Relaxed structures: AgPbSeF

In AgPbSeF, every Ag atom was replaced by Na, Cu or Au. Each began in the structure of AgPbSeF, and the atoms and the lattice relaxed within its symmetry.

AgPbSeF (P4/nmm), relaxed in PBEsol (GPAW):
{"group": "P4/nmm", "origin": 2, "cell": {"a": 4.083, "c": 9.358}, "sites": [["Ag", "2a", 0.25, 0.75, 0], ["F", "2b", 0.25, 0.75, 0.5], ["Pb", "2c", 0.25, 0.25, 0.6603], ["Se", "2c", 0.25, 0.25, 0.1962]]}

AgPbSeF (P4/nmm), relaxed in vdW-DF3-opt1 (Quantum ESPRESSO):
{"group": "P4/nmm", "origin": 2, "cell": {"a": 4.102, "c": 9.392}, "sites": [["Ag", "2a", 0.25, 0.75, 0], ["F", "2b", 0.25, 0.75, 0.5], ["Pb", "2c", 0.25, 0.25, 0.6591], ["Se", "2c", 0.25, 0.25, 0.198]]}

AgPbSeF (P4/nmm), relaxed in optB88-vdW (SIESTA):
{"group": "P4/nmm", "origin": 2, "cell": {"a": 4.154, "c": 9.576}, "sites": [["Ag", "2a", 0.25, 0.75, 0], ["F", "2b", 0.25, 0.75, 0.5], ["Pb", "2c", 0.25, 0.25, 0.6573], ["Se", "2c", 0.25, 0.25, 0.1999]]}

NaPbSeF (P4/nmm), unstable to distortion according to a learned potential, relaxed in r2SCAN (VASP):
{"group": "P4/nmm", "origin": 2, "cell": {"a": 4.244, "c": 9.559}, "sites": [["F", "2b", 0.25, 0.75, 0.5], ["Na", "2a", 0.25, 0.75, 0], ["Pb", "2c", 0.25, 0.25, 0.6484], ["Se", "2c", 0.25, 0.25, 0.1976]]}

NaPbSeF (P4/nmm), unstable to distortion according to a learned potential, relaxed in optB88-vdW (SIESTA):
{"group": "P4/nmm", "origin": 2, "cell": {"a": 4.275, "c": 9.568}, "sites": [["F", "2b", 0.25, 0.75, 0.5], ["Na", "2a", 0.25, 0.75, 0], ["Pb", "2c", 0.25, 0.25, 0.6496], ["Se", "2c", 0.25, 0.25, 0.1986]]}

CuPbSeF (P4/nmm), relaxed in PBEsol (GPAW):
{"group": "P4/nmm", "origin": 2, "cell": {"a": 3.997, "c": 8.933}, "sites": [["Cu", "2a", 0.25, 0.75, 0], ["F", "2b", 0.25, 0.75, 0.5], ["Pb", "2c", 0.25, 0.25, 0.6712], ["Se", "2c", 0.25, 0.25, 0.1681]]}

CuPbSeF (P4/nmm), relaxed in r2SCAN (VASP):
{"group": "P4/nmm", "origin": 2, "cell": {"a": 4.031, "c": 9.066}, "sites": [["Cu", "2a", 0.25, 0.75, 0], ["F", "2b", 0.25, 0.75, 0.5], ["Pb", "2c", 0.25, 0.25, 0.6687], ["Se", "2c", 0.25, 0.25, 0.1662]]}

CuPbSeF (P4/nmm), relaxed in optB88-vdW (SIESTA):
{"group": "P4/nmm", "origin": 2, "cell": {"a": 4.072, "c": 9.087}, "sites": [["Cu", "2a", 0.25, 0.75, 0], ["F", "2b", 0.25, 0.75, 0.5], ["Pb", "2c", 0.25, 0.25, 0.669], ["Se", "2c", 0.25, 0.25, 0.1714]]}

AuPbSeF (P4/nmm), unstable to distortion according to a learned potential, relaxed in vdW-DF3-opt1 (Quantum ESPRESSO):
{"group": "P4/nmm", "origin": 2, "cell": {"a": 4.046, "c": 9.59}, "sites": [["Au", "2a", 0.25, 0.75, 0], ["F", "2b", 0.25, 0.75, 0.5], ["Pb", "2c", 0.25, 0.25, 0.6597], ["Se", "2c", 0.25, 0.25, 0.2043]]}

AuPbSeF (P4/nmm), unstable to distortion according to a learned potential, relaxed in r2SCAN (VASP):
{"group": "P4/nmm", "origin": 2, "cell": {"a": 4.067, "c": 9.702}, "sites": [["Au", "2a", 0.25, 0.75, 0], ["F", "2b", 0.25, 0.75, 0.5], ["Pb", "2c", 0.25, 0.25, 0.6578], ["Se", "2c", 0.25, 0.25, 0.2019]]}

AuPbSeF (P4/nmm), unstable to distortion according to a learned potential, relaxed in optB88-vdW (SIESTA):
{"group": "P4/nmm", "origin": 2, "cell": {"a": 4.106, "c": 9.741}, "sites": [["Au", "2a", 0.25, 0.75, 0], ["F", "2b", 0.25, 0.75, 0.5], ["Pb", "2c", 0.25, 0.25, 0.6578], ["Se", "2c", 0.25, 0.25, 0.2072]]}

AuPbSeF (P4/nmm), held on the lattice of AgPbSeF, relaxed in PBEsol (GPAW):
{"group": "P4/nmm", "origin": 2, "cell": {"a": 4.083, "c": 9.358}, "sites": [["Au", "2a", 0.25, 0.75, 0], ["F", "2b", 0.25, 0.75, 0.5], ["Pb", "2c", 0.25, 0.25, 0.6618], ["Se", "2c", 0.25, 0.25, 0.2032]]}

AuPbSeF (P4/nmm), held on the lattice of AgPbSeF, relaxed in r2SCAN (VASP):
{"group": "P4/nmm", "origin": 2, "cell": {"a": 4.128, "c": 9.517}, "sites": [["Au", "2a", 0.25, 0.75, 0], ["F", "2b", 0.25, 0.75, 0.5], ["Pb", "2c", 0.25, 0.25, 0.6584], ["Se", "2c", 0.25, 0.25, 0.2019]]}

AuPbSeF (P4/nmm), held on the lattice of AgPbSeF, relaxed in optB88-vdW (SIESTA):
{"group": "P4/nmm", "origin": 2, "cell": {"a": 4.153, "c": 9.579}, "sites": [["Au", "2a", 0.25, 0.75, 0], ["F", "2b", 0.25, 0.75, 0.5], ["Pb", "2c", 0.25, 0.25, 0.6586], ["Se", "2c", 0.25, 0.25, 0.2075]]}
